Relaxed surfaces of CdZn3Sb2N6 (P21)

Miller indices refer to the conventional cell with roughly a = 5.8 Å, b = 5.5 Å, c = 10.1 Å, beta = 90.3°. A slab's termination, or an adsorbate's site, needn't be the most stable one. Unless it was free, the lattice is the bulk crystal's, which may come from another functional.

A (001) slab (4 Cd, 24 N, 8 Sb and 12 Zn atoms), relaxed in r2SCAN+rVV10:
48
Lattice="5.4356 0 0 0 5.8393 0 0 0 33.1104" pbc="T T F"
Cd 5.381 5.245 7.242
N 0.738 3.223 7.3
N 3.212 5.405 7.276
Zn 2.607 3.589 7.607
Sb 2.784 0.465 8.965
N 3.482 2.39 9.001
Sb 0.09 2.505 8.999
N 0.758 0.595 9.062
N 0.683 3.433 10.648
N 3.408 5.387 10.603
Zn 2.721 3.484 10.737
Zn 0.003 5.343 10.691
Zn 2.718 0.554 12.208
N 0.69 0.525 12.284
Zn 0.004 2.429 12.262
N 3.401 2.455 12.341
N 3.463 5.298 13.83
Sb 0.052 5.439 13.893
Sb 2.78 3.396 13.961
N 0.739 3.51 13.98
N 0.529 0.557 15.524
Cd 2.765 0.561 15.75
Zn 5.432 2.47 15.701
N 3.434 2.678 15.666
N 0.717 3.161 17.444
Zn 2.714 3.369 17.41
Cd 0.047 5.278 17.36
N 3.247 5.283 17.586
N 3.456 2.329 19.13
Sb 0.062 2.443 19.149
Sb 2.77 0.4 19.217
N 0.745 0.541 19.28
N 0.684 3.384 20.769
Zn 2.722 3.41 20.849
N 3.407 5.314 20.827
Zn 0 5.285 20.903
Zn 2.721 0.497 22.419
Zn 0.004 2.355 22.373
N 0.69 0.453 22.507
N 3.401 2.406 22.462
N 3.476 5.244 24.048
Sb 2.808 3.335 24.112
N 0.764 3.449 24.109
Sb 0.067 5.374 24.145
Zn 5.325 2.251 25.504
N 0.494 0.434 25.835
N 3.456 2.616 25.81
Cd 2.663 0.594 25.869

A (001) slab (4 Cd, 24 N, 8 Sb and 12 Zn atoms), relaxed in r2SCAN+rVV10:
48
Lattice="5.4356 0 0 0 5.8393 0 0 0 33.1766" pbc="T T F"
N 0.721 0.506 7.197
N 3.46 2.432 7.339
Zn 2.605 0.717 7.42
Zn 5.355 2.239 7.513
N 3.484 5.291 8.739
Sb 0.072 5.41 8.785
Sb 2.806 3.398 8.899
N 0.764 3.493 8.91
N 0.524 0.52 10.447
N 3.432 2.698 10.636
Cd 2.763 0.572 10.694
Zn 5.422 2.431 10.679
Cd 0.04 5.266 12.292
N 0.712 3.15 12.402
Zn 2.708 3.375 12.371
N 3.24 5.292 12.527
N 3.447 2.332 14.1
Sb 0.054 2.44 14.11
Sb 2.76 0.402 14.16
N 0.736 0.538 14.213
N 0.674 3.385 15.728
Zn 2.713 3.409 15.815
N 3.397 5.313 15.767
Zn 5.424 5.287 15.82
N 0.679 0.476 17.41
Zn 2.706 0.502 17.356
N 3.392 2.404 17.449
Zn 5.431 2.381 17.361
N 3.454 5.251 18.964
Sb 0.042 5.387 19.016
Sb 2.772 3.349 19.066
N 0.73 3.457 19.076
N 0.522 0.497 20.65
Zn 5.426 2.414 20.806
N 3.43 2.639 20.775
Cd 2.758 0.523 20.885
N 0.714 3.091 22.54
Zn 2.704 3.358 22.498
Cd 0.045 5.217 22.483
N 3.241 5.269 22.73
N 3.482 2.296 24.267
Sb 0.088 2.391 24.278
Sb 2.79 0.379 24.392
N 0.766 0.498 24.437
Zn 2.638 3.55 25.664
N 0.743 3.357 25.838
Zn 5.323 5.072 25.757
N 3.438 5.283 25.98

A (010) slab (4 Cd, 24 N, 8 Sb and 12 Zn atoms), relaxed in r2SCAN+rVV10 with the first 15 atoms held:
48
Lattice="5.8393 0 0 -0.0502 10.1664 0 0 0 25.2574" pbc="T T F"
Zn 5.288 4.315 11.941
Zn 2.383 5.856 11.947
Zn 2.421 9.312 11.938
Cd 5.277 0.801 11.989
Sb 2.446 2.6 12.006
Sb 5.391 7.509 11.995
N 0.509 9.138 12.473
N 3.387 4.222 12.626
N 0.479 5.902 12.632
N 3.161 0.892 12.659
N 0.545 2.711 12.69
N 3.46 7.579 12.681
Zn 3.368 0.855 14.656
Zn 3.406 4.31 14.665
Zn 0.501 5.851 14.659
N 2.809 1.45 7.305
N 3.183 2.567 7.287
N 3.529 3.686 7.328
N 4.365 8.85 7.823
Zn 3.632 0.374 8.836
Cd 0.427 9.22 9.044
Sb 0.46 2.598 9.109
Sb 3.452 7.642 9.147
Zn 3.425 4.263 9.375
Zn 0.57 5.761 9.611
N 5.306 0.989 9.726
N 2.481 5.981 9.759
N 5.332 4.191 9.905
N 2.465 9.219 9.912
N 2.279 2.714 10.035
N 5.259 7.343 10.045
Sb 0.464 2.615 14.742
Sb 3.404 7.556 14.746
Cd 0.425 9.313 14.68
N 5.305 1.004 15.249
N 2.424 2.587 15.339
N 5.343 4.238 15.311
N 2.414 5.936 15.334
N 2.622 9.268 15.41
N 5.256 7.439 15.456
Zn 1.794 9.229 17.105
Zn 1.832 5.583 17.16
Zn 4.941 4.387 17.266
Cd 4.941 0.782 17.486
Sb 2.737 2.734 17.484
Sb 4.984 7.505 17.659
N 0.178 5.823 18.021
N 0.222 9.169 18.05

A (110) slab (6 Cd, 36 N, 12 Sb and 18 Zn atoms), relaxed in r2SCAN+rVV10 with the first 29 atoms held:
72
Lattice="7.9776 0 0 -0.0367 10.1665 0 0 0 27.0241" pbc="T T F"
N 5.721 4.226 11.067
N 5.737 7.583 11.169
Cd 7.538 0.802 11.877
Zn 7.58 4.316 11.861
Sb 7.618 7.51 11.981
N 3.057 2.587 12.37
N 3.149 5.944 12.39
Zn 4.324 0.854 12.528
Zn 4.346 4.309 12.572
Sb 4.259 7.565 12.584
N 3.292 9.273 12.58
N 0.015 9.135 12.989
N 7.862 5.899 13.074
N 7.871 2.707 13.151
Sb 1.751 2.595 13.945
Zn 1.745 5.851 13.87
Zn 1.779 9.306 13.901
N 5.359 1.022 14.224
N 5.273 4.257 14.371
N 5.185 7.449 14.38
Sb 6.386 2.65 14.531
Zn 6.497 5.843 14.572
Cd 6.473 9.357 14.627
N 1.83 0.883 14.904
N 2.018 4.212 15.045
N 2.033 7.57 15.147
Zn 3.876 4.303 15.84
Cd 3.834 0.789 15.856
Sb 3.914 7.496 15.96
Sb 3.221 7.547 6.982
N 1.338 7.645 7.212
N 6.845 5.963 8.494
Sb 7.913 7.59 8.543
N 6.883 2.565 8.555
N 6.93 9.269 8.613
Zn 7.722 0.856 8.768
Zn 7.709 4.28 8.824
N 3.987 6.965 9.01
N 3.977 8.193 9.002
N 3.616 2.868 9.129
Sb 5.416 2.6 9.861
Zn 5.565 5.859 9.954
Zn 5.56 9.345 9.964
N 1.136 0.993 10.222
Sb 2.205 2.639 10.439
N 1.026 4.233 10.387
N 0.943 7.486 10.425
Cd 2.167 9.366 10.644
Zn 2 5.833 10.793
N 5.495 0.886 10.943
N 7.315 2.56 16.388
N 7.458 5.927 16.382
Zn 0.684 0.901 16.508
Zn 0.668 4.217 16.483
N 7.595 9.296 16.612
Sb 0.587 7.562 16.67
N 4.239 9.1 17.047
N 4.143 5.889 17.076
N 4.093 2.683 17.183
Zn 5.974 5.598 17.616
Zn 5.984 9.579 17.658
Sb 5.933 2.566 17.95
Zn 2.569 5.852 18.243
N 1.753 1.051 18.316
N 1.671 4.15 18.358
N 1.455 7.408 18.446
Cd 2.589 9.244 18.518
Sb 2.899 2.622 18.923
N 5.964 0.864 18.992
N 6.193 4.229 19.03
Zn 0.039 4.346 19.15
Cd 0.023 0.735 19.435

A (100) slab (4 Cd, 24 N, 8 Sb and 12 Zn atoms), relaxed in r2SCAN+rVV10 with the first 24 atoms held:
48
Lattice="5.4356 0 0 0 10.1665 0 0 0 24.2753" pbc="T T F"
N 3.451 7.591 10.09
Zn 5.425 0.867 10.216
N 3.395 4.234 10.18
Zn 5.434 4.322 10.16
Sb 0.058 7.578 10.207
N 3.428 0.905 10.423
N 0.71 9.29 10.914
Sb 2.776 2.617 11.129
Zn 2.707 9.328 11.121
N 0.733 2.604 11.246
Zn 2.716 5.873 11.176
N 0.677 5.961 11.156
N 3.46 2.737 13.03
N 3.243 9.164 13.034
Cd 0.041 9.391 13.029
N 3.401 5.928 13.08
Zn 5.428 5.878 13.058
Sb 0.046 2.684 13.176
Sb 2.764 7.54 13.999
Cd 2.759 0.833 14.146
N 0.525 1.06 14.142
N 0.683 4.296 14.096
Zn 2.71 4.347 14.117
N 0.742 7.488 14.146
N 3.183 9.13 7.083
N 3.403 2.662 7.345
N 3.419 5.871 7.29
Cd 5.341 9.312 7.277
Sb 5.316 2.621 7.428
Zn 5.284 5.795 7.608
Sb 2.794 7.516 8.089
Cd 2.75 0.76 8.234
Zn 2.718 4.294 8.206
N 0.546 0.978 8.274
N 0.727 4.201 8.269
N 0.757 7.452 8.287
N 3.449 4.216 16.04
N 3.473 7.618 15.951
Zn 0.029 4.319 16.084
Sb 0.105 7.602 16.12
Zn 0.028 0.854 16.157
N 3.477 0.911 16.307
Zn 2.585 5.864 16.642
Zn 2.613 9.374 16.66
N 0.728 2.595 16.787
N 0.719 9.305 16.818
Sb 2.644 2.606 16.916
N 0.705 5.956 16.962

A (010) slab (8 Cd, 48 N, 16 Sb and 24 Zn atoms), relaxed in r2SCAN+rVV10 with the first 32 atoms held:
96
Lattice="11.6991 0 0 -5.7789 10.1485 0 0 0 25.3159" pbc="T T F"
Zn 6.268 0.827 11.947
Zn 9.29 2.504 11.938
Zn 3.477 2.614 11.941
Zn 3.379 5.902 11.947
Zn 6.4 7.578 11.938
Zn 0.588 7.688 11.941
Cd 0.418 0.885 11.989
Sb 6.303 4.105 11.995
Sb 0.581 4.235 12.006
Cd -2.472 5.96 11.989
Sb 3.414 9.18 11.995
Sb -2.309 9.31 12.006
N 8.192 4.079 12.473
N 5.303 9.154 12.473
N 5.366 2.504 12.632
N 2.455 4.22 12.626
N 2.476 7.579 12.632
N -0.434 9.294 12.626
N 8.299 0.744 12.681
N 2.625 0.868 12.69
N -0.55 2.769 12.659
N 5.409 5.818 12.681
N -0.264 5.942 12.69
N -3.44 7.843 12.659
Zn 5.332 2.46 14.659
Zn -0.48 2.571 14.656
Zn 2.541 4.247 14.665
Cd 8.392 4.189 14.707
Zn 2.443 7.535 14.659
Zn -3.37 7.645 14.656
Zn -0.348 9.321 14.665
Cd 5.502 9.263 14.707
N 5.33 2.126 5.91
N 5.515 2.425 6.945
N -3.002 8.052 7.298
N -1.924 8.523 7.28
N -0.854 9.01 7.335
Sb 2.545 0.871 8.95
Sb 8.258 0.749 8.996
Sb 5.387 5.831 8.991
Sb -0.341 5.953 8.953
Zn -3.351 7.574 9.354
Zn -0.352 9.264 9.413
Cd 8.421 4.182 9.5
Cd 5.555 9.22 9.491
Zn 5.34 2.359 9.61
Zn -0.465 2.487 9.605
Zn 2.425 7.453 9.65
N 0.672 0.938 9.703
Zn 2.581 4.192 9.67
N -2.192 6.013 9.736
N 6.433 0.778 9.908
N 9.322 2.24 9.904
N 3.413 2.458 9.892
N 3.54 5.882 9.892
N 6.455 7.289 9.917
N 0.513 7.528 9.91
N 6.194 4.164 9.972
N 0.531 4.264 9.972
N 3.322 9.241 9.971
N -2.391 9.369 10.003
Sb 8.261 0.813 14.745
Sb 2.499 0.915 14.682
Sb 5.367 5.834 14.747
Sb -0.39 5.997 14.736
N 0.621 0.991 15.198
N -2.292 6.077 15.232
N 6.359 0.847 15.334
N 3.446 2.539 15.293
N 6.228 4.126 15.338
N 0.53 4.289 15.338
N 3.458 5.918 15.298
N 0.56 7.638 15.33
N 9.36 2.302 15.392
N 6.474 7.361 15.382
N 3.306 9.261 15.389
N -2.354 9.41 15.393
Zn 5.58 1.152 17.088
Zn 3.177 2.44 17.27
Zn 9.485 2.753 17.348
Zn 0.888 7.288 17.273
Zn 5.998 7.35 17.328
Zn 3.486 5.754 17.422
Cd 0.663 0.772 17.517
Sb 6.283 3.891 17.454
Sb 0.589 4.201 17.474
Cd -2.377 5.824 17.505
Sb 3.471 9.285 17.521
Sb -2.29 9.726 17.521
N 5.439 9.094 17.705
N 5.417 5.635 17.804
N 2.678 7.515 17.821
N 2.508 4.102 17.886
N 8.181 4.053 17.877
N -0.27 5.929 17.92
N -0.422 2.603 17.98
